Relaxed surfaces of LiTiW3N16Si8 (R3m)

Miller indices refer to the conventional cell with roughly a = 5.8 Å, c = 32.1 Å. A slab's termination, or an adsorbate's site, needn't be the most stable one. Unless it was free, the lattice is the bulk crystal's, which may come from another functional.

A (0001) slab with H2O added as an adsorbate (2 H, 2 Li, 32 N, 1 O, 16 Si, 2 Ti and 6 W atoms), relaxed in r2SCAN with the first 41 atoms held:
61
Lattice="5.8035 0 0 0 10.0519 0 0 0 25.4346" pbc="T T F"
Li 0 8.395 6.735
N 0 10.02 8.14
N 2.902 0.001 8.196
N 1.451 2.508 8.197
N 4.353 2.508 8.197
N 0 5.024 8.198
N 2.902 5.029 8.177
N 1.427 7.555 8.156
N 4.377 7.555 8.156
Si 0 1.681 8.726
Si 2.902 1.686 8.714
Si 1.454 4.184 8.729
Si 4.349 4.184 8.729
Si 0 6.669 8.75
Si 2.902 6.69 8.723
Si 1.468 9.229 8.767
Si 4.336 9.229 8.767
N 0 1.66 10.44
N 2.902 1.675 10.437
N 1.464 4.196 10.44
N 4.34 4.196 10.44
N 0 6.701 10.437
N 2.902 6.686 10.44
N 1.438 9.222 10.44
N 4.366 9.222 10.44
W 1.448 0.836 11.679
W 4.355 0.836 11.679
Ti 0 3.351 11.659
W 2.902 3.354 11.679
W 1.454 5.862 11.679
W 4.35 5.862 11.679
W 0 8.38 11.679
Ti 2.902 8.377 11.659
N 0 1.679 12.896
N 1.448 4.187 12.896
N 4.356 4.187 12.896
N 2.902 6.705 12.896
N 1.454 9.213 12.896
N 4.35 9.213 12.896
N 2.902 1.675 12.958
N 0 6.701 12.958
Si 0.002 1.659 14.562
Si 1.459 4.202 14.587
Si 4.346 4.202 14.587
Si 2.902 6.707 14.611
Si 1.459 9.202 14.607
Si 4.342 9.202 14.607
Si 2.902 1.669 14.669
Si 0 6.704 14.672
N 5.802 0.003 15.171
N 1.428 2.524 15.188
N 4.38 2.522 15.193
N 0 5.001 15.19
N 2.902 5.023 15.15
N 1.454 7.539 15.163
N 4.348 7.539 15.163
N 2.9 10.049 15.168
Li 5.798 2.978 16.806
H 5.77 0.641 17.026
O 0.034 1.295 17.764
H 0.797 1.002 18.269

A (0001) slab with H2O added as an adsorbate (2 H, 2 Li, 32 N, 1 O, 16 Si, 2 Ti and 6 W atoms), relaxed in r2SCAN with the first 41 atoms held:
61
Lattice="5.8035 0 0 0 10.0519 0 0 0 25.4346" pbc="T T F"
Li 0 3.35 6.327
N 1.424 2.531 7.734
N 4.38 2.531 7.734
N 0 4.991 7.735
N 2.902 5.026 7.784
N 1.455 7.538 7.773
N 4.349 7.538 7.773
N 0 10.05 7.786
N 2.902 10.05 7.771
Si 2.902 1.667 8.261
Si 0 6.711 8.263
Si 2.902 6.714 8.325
Si 1.454 9.208 8.323
Si 4.35 9.208 8.323
Si 0 1.644 8.36
Si 1.468 4.203 8.361
Si 4.335 4.203 8.361
N 0 1.679 10.039
N 2.902 1.675 9.977
N 1.448 4.187 10.039
N 4.356 4.187 10.039
N 0 6.701 9.977
N 2.902 6.705 10.039
N 1.454 9.213 10.039
N 4.35 9.213 10.039
W 1.448 0.836 11.256
W 4.355 0.836 11.256
Ti 0 3.351 11.275
W 2.902 3.354 11.256
W 1.454 5.862 11.256
W 4.35 5.862 11.256
W 0 8.38 11.256
Ti 2.902 8.377 11.275
N 0 1.66 12.494
N 2.902 1.675 12.498
N 1.464 4.196 12.494
N 4.34 4.196 12.494
N 0 6.701 12.498
N 2.902 6.686 12.494
N 1.438 9.222 12.494
N 4.366 9.222 12.494
Si 0 1.676 14.208
Si 2.902 1.679 14.222
Si 1.459 4.178 14.201
Si 4.342 4.178 14.201
Si 0.002 6.683 14.171
Si 2.902 6.693 14.206
Si 1.459 9.229 14.18
Si 4.346 9.229 14.18
N 1.45 2.51 14.739
N 4.353 2.509 14.739
N 2.902 10.05 14.739
N 2.9 5.028 14.763
N 5.801 5.029 14.759
N 1.431 7.548 14.763
N 4.377 7.546 14.77
N 0 10.029 14.786
Li 5.795 8.05 16.387
H 5.77 5.704 16.639
O 0.053 6.37 17.359
H 0.842 6.095 17.833

A (0001) slab (2 Li, 32 N, 16 Si, 2 Ti and 6 W atoms), relaxed in r2SCAN with the first 41 atoms held:
58
Lattice="5.8035 0 0 0 10.0519 0 0 0 25.4346" pbc="T T F"
Li 0 8.395 6.735
N 0 10.02 8.14
N 2.902 0.001 8.196
N 1.451 2.508 8.197
N 4.353 2.508 8.197
N 0 5.024 8.198
N 2.902 5.029 8.177
N 1.427 7.555 8.156
N 4.377 7.555 8.156
Si 0 1.681 8.726
Si 2.902 1.686 8.714
Si 1.454 4.184 8.729
Si 4.349 4.184 8.729
Si 0 6.669 8.75
Si 2.902 6.69 8.723
Si 1.468 9.229 8.767
Si 4.336 9.229 8.767
N 0 1.66 10.44
N 2.902 1.675 10.437
N 1.464 4.196 10.44
N 4.34 4.196 10.44
N 0 6.701 10.437
N 2.902 6.686 10.44
N 1.438 9.222 10.44
N 4.366 9.222 10.44
W 1.448 0.836 11.679
W 4.355 0.836 11.679
Ti 0 3.351 11.659
W 2.902 3.354 11.679
W 1.454 5.862 11.679
W 4.35 5.862 11.679
W 0 8.38 11.679
Ti 2.902 8.377 11.659
N 0 1.679 12.896
N 1.448 4.187 12.896
N 4.356 4.187 12.896
N 2.902 6.705 12.896
N 1.454 9.213 12.896
N 4.35 9.213 12.896
N 2.902 1.675 12.958
N 0 6.701 12.958
Si 0 1.643 14.574
Si 1.468 4.203 14.574
Si 4.336 4.203 14.574
Si 2.902 6.714 14.61
Si 1.454 9.207 14.612
Si 4.35 9.207 14.612
Si 2.902 1.666 14.674
Si 0 6.71 14.672
N 0 10.05 15.149
N 1.423 2.531 15.202
N 4.38 2.531 15.201
N 0 4.991 15.2
N 2.902 5.025 15.151
N 1.455 7.537 15.162
N 4.349 7.537 15.162
N 2.902 10.05 15.165
Li 0 3.332 16.611
